Relaxed structures: Fm-3m NaCl(100) on R-3m NaErS2(10-14)

2 cells of NaCl(100) on 1 of NaErS2(10-14), with [011] along [1-210]; the film is strained by +1.3% and −0.3% in the plane and +0.0% along its normal. The learned potential PET-MAD placed the film on the substrate, for up to three pairs of terminations. DFT then relaxed up to 6 Å on each side of the interface, with the rest of the substrate held and the rest of the film rigid, and the same atoms of each slab alone.

The interface (14 Cl, 7 Er, 21 Na and 14 S atoms), relaxed in r2SCAN+rVV10:
56
Lattice="3.914 0 0 0 7.9543 0 0 0 50.4" pbc="T T F"
S 1.96 6.401 6.942
S 1.958 2.152 7.149
Na 0.003 4.329 7.068
Er 0.001 0.222 7.236
S 0 0.381 9.881
Er 1.957 2.307 9.882
Na 1.956 6.241 9.874
S 3.913 4.182 9.974
S 1.957 2.354 12.649
Na 0 0.251 12.728
Er 0 4.228 12.728
S 1.957 6.102 12.807
S 0 4.28 15.438
Na 1.957 2.177 15.518
Er 1.957 6.154 15.518
S 0 0.073 15.597
S 1.957 6.206 18.228
Er 0 0.125 18.307
Na 0 4.103 18.307
S 1.957 1.999 18.386
S 3.913 0.19 21.02
Er 1.956 2.049 21.113
Na 1.956 6.045 21.113
S 3.913 3.925 21.167
S 1.955 2.161 23.84
Er 3.912 4.079 23.831
S 1.955 5.869 23.947
Na 3.912 7.95 23.908
Cl 3.911 3.973 26.644
Na 1.954 1.952 26.665
Na 1.953 6.051 26.695
Cl 3.91 0.039 26.766
Na 3.908 0.039 29.499
Cl 1.952 2.039 29.483
Na 3.909 4.007 29.496
Cl 1.952 5.983 29.484
Cl 3.91 0.037 32.273
Na 1.953 2.026 32.273
Cl 3.91 4.014 32.273
Na 1.953 6.003 32.273
Na 3.91 0.037 35.049
Cl 1.953 2.026 35.049
Na 3.91 4.014 35.049
Cl 1.953 6.003 35.049
Cl 3.91 0.037 37.826
Na 1.953 2.026 37.826
Cl 3.91 4.014 37.826
Na 1.953 6.003 37.826
Na 0.007 0.042 40.621
Cl 1.955 2.024 40.59
Na 0.007 4.019 40.621
Cl 1.955 6.002 40.59
Na 1.956 2.024 43.325
Na 1.956 6.001 43.325
Cl 3.913 0.034 43.43
Cl 3.913 4.011 43.43

The strained slab of Fm-3m NaCl(100) alone (14 Cl and 14 Na atoms), relaxed in r2SCAN+rVV10:
28
Lattice="3.914 0 0 0 7.9543 0 0 0 30.24" pbc="T T F"
Cl 0.001 0.047 6.74
Cl 3.913 4.026 6.75
Na 1.956 2.039 6.85
Na 1.957 6.013 6.848
Na 3.911 0.049 9.549
Na 3.913 4.026 9.548
Cl 1.955 2.036 9.582
Cl 1.954 6.016 9.582
Cl 3.912 0.051 12.343
Na 1.955 2.039 12.343
Cl 3.912 4.028 12.343
Na 1.955 6.017 12.343
Na 3.912 0.051 15.12
Cl 1.955 2.039 15.12
Na 3.912 4.028 15.12
Cl 1.955 6.017 15.12
Cl 3.912 0.051 17.896
Na 1.955 2.039 17.896
Cl 3.912 4.028 17.896
Na 1.955 6.017 17.896
Na 0.009 0.056 20.691
Cl 1.957 2.038 20.66
Na 0.009 4.033 20.691
Cl 1.957 6.016 20.66
Na 1.958 2.038 23.395
Na 1.958 6.015 23.395
Cl 0.001 0.048 23.5
Cl 0.001 4.025 23.5
